Relaxed structures: Pm-3m LiTl(110) on P-6m2 WC(10-10)

3 cells of LiTl(110) on 6 of WC(10-10), with [1-11] along [1-210]; the film is strained by +1.2% and −2.2% in the plane and +0.2% along its normal. The learned potential PET-MAD placed the film on the substrate, for up to three pairs of terminations. DFT then relaxed up to 6 Å on each side of the interface, with the rest of the substrate held and the rest of the film rigid, and the same atoms of each slab alone.

The interface (30 C, 15 Li, 15 Tl and 30 W atoms), relaxed in r2SCAN+rVV10:
90
Lattice="0 5.8098 0 -8.4986 0 0 0 0 35.84" pbc="T T F"
W -5.668 0 6.694
W -2.835 0 6.694
W -0.002 0 6.694
W -5.668 2.905 6.694
W -2.835 2.905 6.694
W -0.002 2.905 6.694
C -7.086 1.452 7.421
C -4.253 1.452 7.421
C -1.42 1.452 7.421
C -7.086 4.357 7.421
C -4.253 4.357 7.421
C -1.42 4.357 7.421
W -5.667 1.453 9.125
W -2.834 1.453 9.125
W -0.002 1.453 9.125
W -5.667 4.357 9.125
W -2.834 4.357 9.125
W -0.002 4.357 9.125
C -7.087 0 9.982
C -4.254 0 9.982
C -1.421 0 9.982
C -7.087 2.905 9.982
C -4.254 2.905 9.982
C -1.421 2.905 9.982
W -5.666 0 11.656
W -2.833 0 11.656
W 0 0 11.656
W -5.666 2.905 11.656
W -2.833 2.905 11.656
W 0 2.905 11.656
C -7.082 1.453 12.494
C -4.249 1.453 12.494
C -1.416 1.453 12.494
C -7.082 4.357 12.494
C -4.249 4.357 12.494
C -1.416 4.357 12.494
W -5.666 1.453 14.175
W -2.833 1.454 14.17
W 0.001 1.451 14.17
W -5.666 4.357 14.172
W -2.833 4.359 14.171
W 0.001 4.356 14.171
C -4.252 0.004 15.008
C -7.08 2.901 15.008
C -4.25 2.909 15.013
C -1.417 2.906 15.002
C -7.081 5.806 15.012
C -1.416 5.809 15.002
W -5.667 0 16.698
W -2.833 0.009 16.681
W -5.665 2.905 16.698
W -2.828 2.923 16.69
W 0 2.896 16.681
W -0.005 5.792 16.69
C -7.082 1.439 17.427
C -4.249 1.466 17.427
C -1.416 1.453 17.358
C -7.086 4.344 17.425
C -4.245 4.371 17.425
C -1.417 4.358 17.434
Li -5.669 1.453 19.186
Li -0.05 4.032 19.181
Li -2.787 4.684 19.18
Tl -5.668 4.358 19.538
Tl -8.414 0.974 19.568
Tl -2.926 1.934 19.569
Li -4.201 3.307 21.817
Tl -1.422 4.363 21.834
Li -7.141 5.415 21.817
Tl -4.288 0.385 21.9
Li -1.422 1.458 21.946
Tl -7.056 2.528 21.899
Tl -0.005 0.488 24.302
Li -5.671 1.456 24.302
Tl -2.838 2.424 24.302
Li -0.005 3.392 24.302
Tl -5.671 4.361 24.302
Li -2.838 5.329 24.302
Li -1.425 1.456 26.603
Li -4.257 3.392 26.603
Li -7.09 5.329 26.603
Tl -4.258 0.49 26.793
Tl -7.09 2.427 26.793
Tl -1.425 4.364 26.793
Tl -0.013 0.479 29.063
Tl -2.846 2.416 29.063
Tl -5.678 4.352 29.063
Li -5.681 1.449 29.173
Li -0.015 3.386 29.173
Li -2.848 5.323 29.173

The strained slab of Pm-3m LiTl(110) alone (15 Li and 15 Tl atoms), relaxed in r2SCAN+rVV10:
30
Lattice="0 5.8098 0 -8.4986 0 0 0 0 23.04" pbc="T T F"
Li -5.681 1.453 6.645
Li -0.001 3.402 6.645
Li -2.863 5.317 6.648
Tl -5.68 4.356 6.744
Tl -0.027 0.49 6.755
Tl -2.836 2.414 6.753
Tl -4.267 0.492 9.045
Tl -7.094 2.417 9.044
Tl -1.43 4.358 9.038
Li -1.43 1.454 9.223
Li -4.26 3.397 9.218
Li -7.097 5.323 9.219
Tl -0.007 0.491 11.524
Li -5.673 1.459 11.524
Tl -2.84 2.428 11.524
Li -0.007 3.396 11.524
Tl -5.673 4.364 11.524
Li -2.84 5.333 11.524
Li -1.427 1.459 13.825
Li -4.259 3.396 13.825
Li -7.092 5.332 13.825
Tl -4.26 0.494 14.015
Tl -7.093 2.431 14.015
Tl -1.427 4.367 14.015
Tl -0.015 0.483 16.285
Tl -2.848 2.419 16.285
Tl -5.68 4.356 16.285
Li -5.683 1.453 16.395
Li -0.017 3.39 16.395
Li -2.85 5.326 16.395
